Relaxed structures from a DFT study of interstitial H in amorphous In-Ga-Zn oxide (In:Ga:Zn = 1:2:1)

They can include metastable forms and reference structures, such as a clean host or a free molecule. Learned potentials proposed many of the starting structures, and made any amorphous part.

A periodic cell (Ga36HIn18O99Zn18, charge +1), relaxed in r2SCAN:
172
Lattice="12.8828 0 0 0 12.8828 0 0 0 12.8828" pbc="T T T"
O 11.239 0.098 0.062
O 3.81 5.743 0.24
O 3.358 2.764 0.536
Zn 5.189 1.902 0.625
Ga 1.169 9.21 0.59
O 12.739 5.249 0.812
O 9.396 6.864 0.8
In 1.792 6.28 0.927
Ga 4.653 7.487 0.966
O 6.402 6.724 1.065
O 10.302 10.108 1.143
In 8.242 10.379 1.055
In 11.019 8.126 1.218
O 8.793 2.048 1.318
Ga 9.322 3.856 1.285
Ga 6.173 4.882 1.423
Zn 12.215 1.012 1.537
O 2.413 10.149 1.528
Ga 2.342 11.975 1.544
O 0.255 8.091 1.74
Ga 5.172 11.036 1.726
O 3.145 7.48 2.03
O 7.862 4.656 2.12
O 6.903 11.572 2.111
O 0.99 0.084 2.253
Zn 8.182 6.887 2.315
O 5.183 9.272 2.31
O 3.987 12.305 2.326
O 5.949 1.612 2.361
Zn 3.299 3.713 2.384
Ga 12.532 4.433 2.505
O 10.631 3.956 2.578
O 1.748 4.891 2.607
Ga 7.731 1.585 2.76
O 12.814 2.594 2.845
O 4.963 4.733 2.824
O 8.023 8.937 2.751
Zn 3.251 9.104 3.022
H 7.234 11.972 2.969
O 11.101 0.443 3.218
O 11.081 8.017 3.345
Ga 1.343 1.569 3.445
O 3.034 2.183 3.529
Ga 12.848 8.548 3.54
Zn 4.588 1.003 3.707
O 8.075 0.037 3.845
Ga 6.399 8.945 3.813
Zn 12.565 11.945 3.844
In 10.736 2.366 4.015
O 8.831 6.423 4.038
O 0.536 10.235 3.972
O 10.675 10.817 4.016
O 8.501 2.604 4.148
O 12.369 5.426 4.069
Zn 8.268 4.512 4.223
Ga 5.161 5.67 4.408
O 5.349 7.513 4.438
In 9.57 9.119 4.384
Ga 9.802 12.332 4.385
In 1.542 5.713 4.534
Zn 10.731 6.186 4.658
O 1.137 7.728 4.717
O 5.96 10.541 4.799
O 0.742 0.596 4.866
O 3.353 9.577 4.876
O 3.851 12.714 5.319
O 6.665 5.109 5.351
O 3.545 5.744 5.415
O 7.681 8.753 5.389
O 5.701 1.906 5.527
Ga 4.337 10.96 5.615
O 9.96 0.778 5.696
O 1.43 3.99 5.746
In 7.769 1.098 5.79
O 11.382 2.923 5.899
In 1.369 9.592 5.852
O 10.236 7.767 5.962
Ga 2.051 0.28 6.101
O 9.432 4.975 6.058
In 8.165 6.732 6.078
In 3.969 7.785 6.145
O 8.959 11.19 6.061
Ga 7.233 10.567 6.176
Zn 6.409 3.555 6.553
O 1.472 11.552 6.678
O 6.496 12.462 6.734
Ga 4.866 0.81 6.806
Ga 0.023 3.525 6.78
In 3.121 3.662 6.857
Ga 11.293 1.191 7.018
O 3.054 1.534 7.058
O 12.527 9.449 7.055
O 7.891 2.556 7.299
O 0.236 1.741 7.429
Ga 10.068 3.911 7.394
Ga 10.999 8.529 7.417
O 2.622 8.782 7.37
O 4.37 10.895 7.461
O 4.918 4.01 7.65
O 5.36 7.203 7.559
O 11.364 12.294 7.612
O 11.891 4.724 7.761
Ga 9.707 11.451 7.752
O 6.992 9.963 7.901
O 10.386 2.242 8.245
O 8.009 7.086 8.156
In 0.08 11.135 8.232
Ga 6.589 8.277 8.416
O 10.127 9.804 8.489
O 1.875 3.868 8.595
O 5.171 0.795 8.73
Zn 5.231 5.56 8.696
Ga 3.206 10.101 8.736
In 5.975 11.659 8.767
O 11.101 7.387 8.885
O 8.684 12.476 8.911
In 8.567 1.689 9.139
O 9.389 4.469 9.111
Ga 12.064 5.873 9.168
In 1.095 1.871 9.29
O 1.891 11.318 9.288
Ga 8.326 5.885 9.52
O 0.901 6.496 9.584
Ga 2.21 5.183 9.823
O 6.682 5.197 10.016
O 3.83 6.031 10.007
O 2.847 8.711 10.007
O 5.92 8.338 10.122
O 0.028 9.549 10.122
Ga 4.435 1.616 10.196
O 4.453 10.798 10.155
O 12.83 0.075 10.261
O 12.417 2.777 10.396
Ga 1.171 8.133 10.446
In 10.869 8.898 10.376
O 2.63 1.392 10.541
Zn 10.403 3.532 10.522
O 4.584 3.416 10.648
O 6.921 11.233 10.581
O 7.302 2.139 10.682
Ga 4.223 7.7 10.663
Zn 8.81 11.532 10.675
O 11.557 5.247 10.833
O 10.058 1.644 11.049
Ga 6.431 3.674 10.997
O 8.878 6.786 11.012
In 0.996 11.406 11.132
O 10.453 10.752 11.172
Ga 11.858 1.174 11.379
O 1.969 4.482 11.531
Ga 5.92 9.793 11.46
Zn 3.948 11.942 11.61
O 5.04 0.808 11.831
Zn 6.623 12.612 12.03
In 12.873 4.002 12.054
Ga 10.302 6.112 12.051
O 11.331 7.723 12.058
Ga 3.755 4.165 12.187
O 1.529 7.855 12.271
O 4.638 8.444 12.289
O 7.449 9.239 12.442
Zn 2.088 1.544 12.455
O 9.914 4.307 12.505
Zn 7.736 7.383 12.477
O 8.387 12.195 12.634
O 2.32 12.402 12.574
Zn 9.304 0.989 12.708
O 0.178 1.979 12.795
O 5.92 3.784 12.849
O 0.078 10.581 12.827
O 5.331 11.124 12.783
Ga 11.165 11.15 12.811

A periodic cell (Ga36HIn18O99Zn18, charge +1), relaxed in HSE06:
172
Lattice="12.8828 0 0 0 12.8828 0 0 0 12.8828" pbc="T T T"
O 11.234 0.098 0.083
O 3.737 5.709 0.217
O 3.344 2.751 0.536
Zn 5.176 1.897 0.624
Ga 1.161 9.231 0.59
O 12.76 5.234 0.832
O 9.394 6.88 0.8
Ga 4.611 7.353 0.868
In 1.756 6.305 0.96
O 6.378 6.682 1.034
In 8.239 10.367 1.045
O 10.292 10.111 1.136
In 11.01 8.141 1.201
O 8.808 2.048 1.333
Ga 9.352 3.845 1.306
Ga 6.206 4.845 1.428
O 2.389 10.161 1.546
Ga 2.357 11.982 1.53
Zn 12.226 1.013 1.551
O 0.243 8.106 1.729
Ga 5.203 11.08 1.733
O 3.169 7.483 1.995
O 7.891 4.66 2.122
O 6.947 11.597 2.095
O 1.014 0.097 2.245
Zn 8.2 6.878 2.321
O 4.003 12.352 2.274
O 5.972 1.634 2.354
Zn 3.3 3.733 2.386
O 5.203 9.36 2.366
Ga 12.547 4.423 2.528
O 10.652 3.931 2.603
O 1.756 4.914 2.627
O 8.022 8.926 2.746
Ga 7.744 1.597 2.774
O 4.979 4.746 2.813
O 12.836 2.591 2.856
H 7.28 11.995 2.948
Zn 3.311 9.107 2.989
O 11.121 0.439 3.251
O 11.078 8.018 3.319
Ga 1.365 1.567 3.441
O 3.043 2.202 3.534
Ga 12.836 8.557 3.529
Zn 4.62 1.055 3.728
Ga 6.41 8.971 3.817
O 8.086 0.049 3.856
Zn 12.581 11.959 3.859
In 10.742 2.357 4.04
O 8.847 6.421 4.05
O 0.506 10.233 3.99
O 10.635 10.807 4.035
O 12.382 5.426 4.079
O 8.516 2.606 4.158
Zn 8.276 4.511 4.244
Ga 5.171 5.693 4.394
O 5.396 7.527 4.449
In 9.575 9.094 4.357
Ga 9.804 12.336 4.406
In 1.546 5.727 4.547
Zn 10.748 6.187 4.672
O 1.11 7.728 4.704
O 5.984 10.538 4.841
O 0.781 0.595 4.865
O 3.365 9.561 4.867
O 6.666 5.111 5.34
O 3.872 12.684 5.307
O 3.547 5.802 5.367
O 7.726 8.768 5.395
O 5.704 1.869 5.501
Ga 4.348 10.936 5.618
O 9.976 0.798 5.698
In 7.774 1.067 5.803
O 1.441 4.036 5.788
In 1.381 9.568 5.833
O 11.4 2.939 5.904
O 10.258 7.775 5.958
Ga 2.102 0.24 6.065
O 9.431 4.981 6.08
In 8.187 6.74 6.074
In 3.981 7.786 6.132
O 8.946 11.264 6.101
Ga 7.26 10.562 6.197
Zn 6.388 3.536 6.516
O 1.496 11.528 6.646
Ga 4.887 0.787 6.806
Ga 0.028 3.543 6.796
O 6.486 12.464 6.764
In 3.095 3.603 6.889
Ga 11.294 1.218 7.031
O 3.074 1.503 7.028
O 12.547 9.446 7.054
O 7.82 2.499 7.307
O 2.629 8.777 7.347
Ga 10.099 3.95 7.418
Ga 11.013 8.542 7.412
O 0.221 1.775 7.462
O 4.358 10.881 7.462
O 4.892 4.025 7.593
O 5.343 7.217 7.565
O 11.387 12.317 7.615
O 11.896 4.744 7.778
Ga 9.73 11.48 7.771
O 6.983 9.958 7.907
O 7.995 7.069 8.145
O 10.353 2.262 8.231
In 0.098 11.144 8.174
Ga 6.589 8.271 8.406
O 10.155 9.824 8.479
O 1.861 3.854 8.604
O 5.142 0.771 8.741
Zn 5.21 5.552 8.669
Ga 3.182 10.093 8.723
In 5.933 11.634 8.77
O 11.108 7.411 8.888
O 8.727 12.498 8.939
In 8.547 1.696 9.128
O 9.389 4.479 9.119
Ga 12.054 5.892 9.188
In 1.05 1.888 9.327
O 1.86 11.306 9.275
Ga 8.296 5.871 9.516
O 0.894 6.494 9.603
Ga 2.196 5.178 9.819
O 6.658 5.169 9.984
O 3.815 6.023 9.989
O 2.84 8.695 9.983
O 5.924 8.336 10.109
O 0.044 9.543 10.136
Ga 4.411 1.594 10.202
O 4.428 10.783 10.152
O 12.823 0.106 10.296
O 12.39 2.795 10.42
In 10.905 8.925 10.366
O 2.606 1.395 10.534
Zn 10.382 3.54 10.546
Ga 1.177 8.128 10.462
Ga 4.227 7.698 10.613
O 6.906 11.214 10.562
O 7.312 2.157 10.675
O 4.569 3.393 10.654
Zn 8.802 11.534 10.675
O 11.549 5.264 10.845
Ga 6.408 3.667 10.992
O 8.83 6.728 11.03
O 10.052 1.655 11.072
In 0.966 11.413 11.112
O 10.445 10.744 11.181
Ga 11.84 1.19 11.409
O 1.945 4.437 11.499
Ga 5.921 9.775 11.459
Zn 3.948 11.921 11.621
O 5.034 0.794 11.828
Ga 10.279 6.119 12.049
O 11.291 7.736 12.048
Zn 6.611 12.582 12.008
In 12.855 4.016 12.064
Ga 3.711 4.129 12.174
O 1.521 7.867 12.285
O 4.643 8.398 12.258
Zn 2.065 1.529 12.45
O 7.445 9.233 12.443
O 9.957 4.314 12.54
Zn 7.715 7.374 12.484
O 8.379 12.187 12.617
O 2.305 12.379 12.554
Zn 9.293 0.979 12.72
O 0.162 1.994 12.801
O 5.915 3.779 12.845
O 0.068 10.584 12.809
O 5.335 11.104 12.782
Ga 11.159 11.157 12.811

A periodic cell (Ga36In18O99Zn18), relaxed in r2SCAN:
171
Lattice="12.8828 0 0 0 12.8828 0 0 0 12.8828" pbc="T T T"
O 11.371 0.11 0.051
O 3.673 5.624 0.31
O 3.354 2.649 0.575
Ga 1.149 9.217 0.597
O 12.72 5.239 0.82
Zn 4.821 1.319 0.945
O 9.41 6.832 0.893
Ga 4.605 7.203 0.881
In 1.716 6.321 0.99
O 6.405 6.673 1.168
O 10.292 10.178 1.181
In 8.249 10.548 1.187
O 8.678 2.019 1.268
Ga 9.314 3.789 1.327
In 10.968 8.187 1.254
Ga 2.301 11.992 1.408
Zn 12.214 1.032 1.54
Ga 6.228 4.785 1.493
O 2.391 10.176 1.524
Ga 5.217 11.145 1.596
O 6.836 12.005 1.557
O 0.248 8.075 1.755
O 4.01 12.535 1.835
O 3.188 7.494 2.012
O 1.022 0.102 2.237
O 7.898 4.633 2.177
Zn 3.278 3.753 2.355
Zn 8.152 6.935 2.381
O 5.241 9.522 2.416
O 5.891 1.722 2.514
Ga 12.524 4.427 2.525
O 10.625 3.928 2.609
O 1.724 4.921 2.635
Ga 7.679 1.352 2.699
O 12.825 2.599 2.841
O 4.952 4.733 2.833
O 8.072 9.07 2.821
Zn 3.349 9.148 2.929
O 11.102 0.465 3.193
Ga 1.361 1.577 3.436
O 11.059 8.066 3.38
O 3.003 2.305 3.6
Ga 12.842 8.549 3.559
Ga 6.436 9.039 3.836
Zn 12.611 11.944 3.863
O 8.107 12.824 3.88
Zn 4.628 1.256 3.959
In 10.721 2.356 4.042
O 0.579 10.22 3.951
O 8.468 2.521 4.11
O 12.361 5.442 4.078
O 8.804 6.414 4.065
O 10.777 10.85 4.09
Zn 8.256 4.451 4.243
Ga 9.85 12.36 4.334
Ga 5.17 5.69 4.396
O 5.453 7.528 4.383
In 9.591 9.206 4.498
In 1.548 5.714 4.573
Zn 10.716 6.217 4.635
O 1.08 7.714 4.78
O 3.387 9.545 4.815
O 5.972 10.603 4.844
O 3.572 12.635 4.804
O 0.681 0.637 4.856
O 6.64 5.054 5.355
O 3.553 5.875 5.361
O 7.677 8.77 5.435
Ga 4.281 11.064 5.416
O 10.003 0.761 5.703
In 7.79 1.098 5.748
O 5.599 1.747 5.684
O 1.462 3.992 5.783
In 1.422 9.569 5.826
O 11.392 2.963 5.91
Ga 2.085 0.177 5.951
O 10.241 7.76 5.99
O 9.406 4.966 6.057
In 8.14 6.729 6.081
In 4.094 7.845 6.083
O 9.024 11.072 6.1
Ga 7.234 10.635 6.201
Zn 6.364 3.491 6.566
O 1.371 11.525 6.579
Ga 0.044 3.529 6.811
O 6.695 12.463 6.821
In 3.106 3.446 6.881
Ga 4.88 0.569 7.032
Ga 11.311 1.196 7.021
O 3.079 1.338 7.041
O 12.598 9.349 7.083
O 4.253 11.552 7.219
O 7.861 2.529 7.301
O 2.898 9.035 7.333
O 0.226 1.751 7.446
Ga 10.111 3.94 7.381
Ga 11.026 8.491 7.447
O 5.434 7.172 7.514
O 4.866 4.005 7.6
O 11.338 12.308 7.675
O 11.925 4.749 7.781
Ga 9.71 11.431 7.782
O 6.799 9.965 7.863
O 10.373 2.254 8.219
O 8.071 7.118 8.18
In 0.052 11.107 8.168
Ga 6.62 8.262 8.41
O 10.178 9.791 8.513
O 1.883 3.789 8.599
Zn 5.234 5.535 8.641
Ga 3.254 10.359 8.635
O 5.391 0.862 8.858
O 11.125 7.369 8.93
In 6.235 11.73 8.894
O 8.623 12.438 8.947
In 8.564 1.703 9.125
O 9.44 4.5 9.096
Ga 12.112 5.87 9.214
O 1.817 11.385 9.232
In 1.09 1.795 9.314
Ga 8.346 5.884 9.534
O 0.968 6.462 9.619
Ga 2.267 5.101 9.828
O 6.705 5.126 9.906
O 3.838 6.049 9.929
O 4.478 11.009 9.867
O 2.898 8.839 10.01
O 5.955 8.348 10.108
O 0.072 9.498 10.117
O 12.812 0.111 10.264
Ga 4.505 1.539 10.315
O 12.445 2.786 10.402
Ga 1.27 8.13 10.44
In 10.928 8.878 10.42
O 2.682 1.348 10.519
Zn 10.482 3.537 10.46
Ga 4.234 7.727 10.567
O 4.642 3.351 10.656
O 6.997 11.059 10.706
Zn 8.88 11.538 10.727
O 7.502 2.22 10.851
O 11.581 5.252 10.876
O 10.088 1.668 10.96
Ga 6.461 3.698 11.033
O 8.838 6.7 11.096
O 10.55 10.751 11.15
In 0.888 11.366 11.09
Ga 11.842 1.179 11.424
O 2.054 4.347 11.501
Zn 3.92 11.863 11.487
Ga 6.081 9.606 11.589
O 5.09 0.669 11.907
In 0.055 4.005 12.055
Ga 10.301 6.067 12.122
O 11.291 7.706 12.117
Ga 3.849 4.039 12.259
O 1.549 7.859 12.284
O 4.76 8.202 12.257
Zn 6.633 12.388 12.298
Zn 8.833 1.337 12.369
Zn 2.06 1.512 12.396
O 2.257 12.342 12.434
O 9.915 4.264 12.549
O 8.577 12.302 12.509
Zn 7.768 7.325 12.604
O 7.553 9.195 12.64
O 5.131 10.865 12.636
O 0.209 2.017 12.805
O 5.865 3.981 12.791
O 0.034 10.536 12.826
Ga 11.13 11.213 12.827

A periodic cell (Ga36In18O99Zn18), relaxed in HSE06:
171
Lattice="12.8828 0 0 0 12.8828 0 0 0 12.8828" pbc="T T T"
O 11.361 0.116 0.062
O 3.659 5.603 0.318
O 3.354 2.637 0.572
Ga 1.127 9.222 0.591
O 12.759 5.226 0.833
Zn 4.812 1.304 0.942
O 9.409 6.848 0.898
Ga 4.6 7.176 0.862
In 1.722 6.324 1.003
O 6.397 6.666 1.171
In 10.954 8.204 1.25
O 10.277 10.184 1.171
In 8.241 10.524 1.181
O 8.687 2.034 1.278
Ga 9.328 3.797 1.338
Ga 2.294 11.982 1.385
Zn 12.22 1.036 1.544
Ga 6.236 4.785 1.489
O 2.362 10.173 1.528
O 6.832 11.959 1.534
Ga 5.21 11.128 1.577
O 0.222 8.089 1.749
O 4.004 12.515 1.799
O 3.194 7.494 1.991
O 1.03 0.103 2.223
O 7.904 4.637 2.174
Zn 3.287 3.76 2.365
Zn 8.168 6.929 2.395
O 5.24 9.534 2.436
O 5.902 1.707 2.502
Ga 12.547 4.423 2.534
O 10.647 3.916 2.609
Ga 7.692 1.398 2.721
O 1.739 4.936 2.655
O 12.848 2.601 2.839
O 4.969 4.736 2.836
O 8.071 9.063 2.825
Zn 3.354 9.144 2.915
O 11.11 0.487 3.216
Ga 1.374 1.567 3.42
O 11.048 8.082 3.372
O 3.011 2.295 3.588
Ga 12.83 8.555 3.552
Ga 6.446 9.043 3.84
Zn 12.614 11.949 3.872
O 8.11 12.855 3.882
Zn 4.643 1.257 3.959
In 10.723 2.37 4.048
O 0.558 10.216 3.967
O 8.483 2.537 4.125
O 12.373 5.438 4.082
O 8.824 6.401 4.078
O 10.75 10.866 4.082
Zn 8.251 4.46 4.261
Ga 9.848 12.384 4.329
Ga 5.179 5.701 4.396
O 5.485 7.533 4.398
In 9.598 9.217 4.499
In 1.553 5.725 4.581
Zn 10.737 6.239 4.629
O 0.715 0.63 4.846
O 1.059 7.714 4.77
O 3.395 9.533 4.81
O 3.598 12.608 4.77
O 5.99 10.584 4.866
O 3.553 5.925 5.324
O 6.64 5.056 5.357
O 7.711 8.768 5.44
Ga 4.296 11.046 5.408
O 9.996 0.766 5.713
O 5.622 1.718 5.677
In 7.798 1.086 5.767
O 1.472 4.04 5.83
In 1.432 9.551 5.813
Ga 2.127 0.151 5.911
O 11.403 2.961 5.904
O 10.266 7.779 5.991
O 9.406 4.971 6.091
In 8.178 6.738 6.084
In 4.105 7.848 6.076
O 9.03 11.08 6.116
Ga 7.252 10.63 6.216
O 1.403 11.511 6.547
Zn 6.349 3.477 6.556
Ga 0.036 3.544 6.809
O 6.704 12.451 6.838
In 3.077 3.405 6.922
Ga 4.897 0.554 7.026
Ga 11.304 1.222 7.023
O 3.1 1.322 6.997
O 12.62 9.358 7.084
O 4.256 11.552 7.201
O 7.819 2.493 7.322
O 2.904 9.036 7.314
Ga 10.122 3.971 7.418
O 0.215 1.781 7.468
O 4.836 4.026 7.549
O 5.408 7.187 7.527
Ga 11.049 8.505 7.45
O 11.354 12.329 7.665
O 11.926 4.756 7.796
Ga 9.728 11.447 7.786
O 6.801 9.958 7.867
In 0.068 11.135 8.105
O 10.351 2.27 8.207
O 8.054 7.104 8.175
Ga 6.614 8.257 8.403
O 10.212 9.809 8.509
O 1.885 3.777 8.627
Zn 5.216 5.528 8.625
Ga 3.229 10.344 8.627
O 5.367 0.839 8.859
O 11.145 7.389 8.934
In 6.202 11.709 8.887
O 8.651 12.449 8.95
In 8.564 1.699 9.127
O 9.449 4.518 9.121
Ga 12.107 5.878 9.232
O 1.784 11.362 9.219
In 1.05 1.821 9.342
Ga 8.322 5.877 9.537
O 0.966 6.453 9.635
Ga 2.264 5.098 9.841
O 4.448 11.005 9.845
O 6.691 5.102 9.882
O 3.834 6.038 9.93
O 2.898 8.814 9.996
O 5.953 8.349 10.099
O 0.09 9.485 10.148
O 12.808 0.137 10.287
Ga 4.486 1.521 10.314
O 12.426 2.81 10.423
In 10.96 8.901 10.415
O 2.663 1.351 10.504
Zn 10.453 3.562 10.52
Ga 4.24 7.717 10.55
Ga 1.278 8.118 10.456
O 4.639 3.327 10.667
O 6.978 11.054 10.688
Zn 8.868 11.54 10.72
O 7.511 2.233 10.84
O 11.586 5.274 10.897
O 10.087 1.683 10.975
Ga 6.451 3.69 11.026
O 8.799 6.663 11.111
In 0.855 11.37 11.071
O 10.538 10.748 11.155
Ga 11.832 1.195 11.444
O 2.052 4.337 11.504
Zn 3.914 11.842 11.484
Ga 6.084 9.592 11.579
O 5.08 0.649 11.896
In 0.06 4.015 12.062
Ga 10.285 6.086 12.119
O 11.251 7.728 12.114
O 4.775 8.166 12.241
Ga 3.846 4.023 12.263
O 1.543 7.856 12.299
Zn 6.622 12.359 12.289
Zn 8.833 1.329 12.382
Zn 2.052 1.504 12.385
O 2.24 12.32 12.412
O 8.563 12.303 12.494
O 9.929 4.284 12.568
Zn 7.753 7.32 12.615
O 7.551 9.193 12.628
O 5.116 10.829 12.622
O 0.204 2.026 12.8
O 5.866 3.997 12.781
O 0.022 10.544 12.815
Ga 11.119 11.222 12.823

A periodic cell (Ga36HIn18O99Zn18, charge +1), relaxed in r2SCAN:
172
Lattice="12.8828 0 0 0 12.8828 0 0 0 12.8828" pbc="T T T"
O 11.235 0.099 0.07
O 3.73 5.692 0.275
O 3.344 2.673 0.585
Ga 1.191 9.226 0.61
O 12.727 5.243 0.823
O 9.399 6.852 0.824
Zn 4.808 1.344 0.927
Ga 4.61 7.33 0.892
In 1.75 6.298 0.957
In 8.234 10.395 1.049
O 6.399 6.703 1.097
In 11.016 8.133 1.222
O 10.294 10.115 1.158
O 8.813 2.032 1.345
Ga 9.342 3.841 1.302
Ga 6.203 4.832 1.437
Ga 2.32 12.001 1.444
Zn 12.214 1.016 1.544
O 2.433 10.186 1.544
O 0.27 8.092 1.744
Ga 5.181 11.085 1.665
O 4.036 12.524 1.942
O 3.16 7.498 2.016
O 7.88 4.629 2.138
O 6.908 11.667 2.052
O 1.02 0.111 2.23
Zn 8.169 6.902 2.328
Zn 3.302 3.749 2.374
O 5.184 9.406 2.381
O 5.943 1.666 2.467
Ga 12.537 4.432 2.525
O 10.639 3.95 2.606
O 1.744 4.904 2.623
Ga 7.738 1.583 2.779
O 12.832 2.595 2.849
O 4.977 4.735 2.833
O 8.022 8.967 2.751
H 7.219 11.994 2.946
Zn 3.301 9.107 3.013
O 11.121 0.434 3.225
O 11.093 8.015 3.345
Ga 1.376 1.579 3.433
Ga 12.857 8.553 3.543
O 3.048 2.243 3.566
Ga 6.405 8.99 3.816
O 8.085 0.037 3.87
Zn 12.581 11.953 3.852
Zn 4.699 1.294 3.956
In 10.748 2.356 4.032
O 8.84 6.434 4.04
O 0.542 10.241 3.968
O 10.687 10.812 4.038
O 12.38 5.429 4.087
O 8.504 2.602 4.175
Zn 8.285 4.514 4.234
Ga 5.179 5.69 4.405
O 5.374 7.535 4.426
In 9.583 9.111 4.378
Ga 9.812 12.327 4.396
In 1.555 5.721 4.552
Zn 10.741 6.181 4.673
O 1.151 7.735 4.715
O 0.771 0.602 4.85
O 5.991 10.578 4.821
O 3.376 9.6 4.87
O 3.875 12.744 5.285
O 6.679 5.122 5.356
O 3.563 5.772 5.405
O 7.703 8.77 5.393
O 5.701 1.938 5.604
Ga 4.356 10.989 5.605
O 9.992 0.792 5.688
In 7.803 1.102 5.817
O 1.453 4 5.762
In 1.396 9.594 5.838
O 11.395 2.943 5.907
O 10.255 7.768 5.966
Ga 2.082 0.282 6.079
O 9.442 4.98 6.068
In 8.178 6.742 6.082
In 4.001 7.799 6.136
O 8.971 11.226 6.081
Ga 7.261 10.576 6.183
Zn 6.449 3.594 6.595
O 1.492 11.557 6.648
Ga 0.04 3.535 6.786
O 6.513 12.491 6.757
Ga 4.882 0.795 6.875
In 3.13 3.649 6.882
Ga 11.31 1.199 7.022
O 3.071 1.518 7.073
O 12.556 9.442 7.051
O 7.901 2.556 7.325
O 0.249 1.743 7.418
Ga 10.094 3.92 7.403
Ga 11.028 8.523 7.421
O 2.658 8.796 7.36
O 4.362 10.958 7.448
O 5.391 7.204 7.548
O 4.926 4.022 7.645
O 11.381 12.297 7.597
O 11.913 4.73 7.774
Ga 9.73 11.454 7.768
O 6.996 9.961 7.896
O 10.399 2.241 8.247
O 8.044 7.087 8.163
In 0.1 11.147 8.193
Ga 6.621 8.27 8.412
O 10.153 9.801 8.491
O 1.883 3.856 8.607
Zn 5.244 5.565 8.693
Ga 3.215 10.107 8.721
O 5.184 0.778 8.778
In 5.988 11.645 8.773
O 11.141 7.386 8.893
O 8.715 12.48 8.926
O 9.419 4.468 9.119
In 8.588 1.693 9.169
Ga 12.096 5.865 9.193
In 1.088 1.867 9.287
O 1.886 11.309 9.272
Ga 8.335 5.87 9.525
O 0.935 6.451 9.645
Ga 2.255 5.128 9.876
O 6.702 5.141 9.966
O 3.853 6.023 10.005
O 2.855 8.706 9.997
O 5.951 8.321 10.115
O 0.046 9.52 10.137
O 4.468 10.763 10.114
Ga 4.426 1.584 10.241
O 12.808 0.073 10.25
O 12.421 2.777 10.401
In 10.888 8.891 10.384
O 2.615 1.371 10.527
Zn 10.421 3.538 10.538
Ga 1.195 8.11 10.463
O 4.582 3.38 10.633
Ga 4.24 7.7 10.633
O 6.949 11.206 10.568
O 7.3 2.098 10.714
Zn 8.836 11.525 10.677
O 11.569 5.246 10.855
Ga 6.425 3.649 10.999
O 8.868 6.752 11.034
O 10.055 1.649 11.055
In 0.944 11.372 11.101
O 10.482 10.747 11.179
Ga 11.852 1.171 11.381
Ga 5.975 9.754 11.456
O 2.023 4.377 11.556
Zn 3.938 11.874 11.573
O 4.993 0.739 11.868
Zn 6.634 12.634 11.971
In 0.019 4.003 12.058
Ga 10.302 6.101 12.071
O 11.325 7.716 12.071
Ga 3.853 4.072 12.262
O 1.549 7.868 12.292
O 4.676 8.379 12.28
Zn 2.048 1.543 12.409
O 7.498 9.214 12.437
O 9.924 4.293 12.522
Zn 7.729 7.349 12.504
O 2.281 12.369 12.481
O 8.388 12.196 12.607
Zn 9.294 0.993 12.712
O 5.357 11.072 12.726
O 0.16 1.977 12.798
O 5.851 3.933 12.78
Ga 11.167 11.152 12.83
O 0.078 10.578 12.851
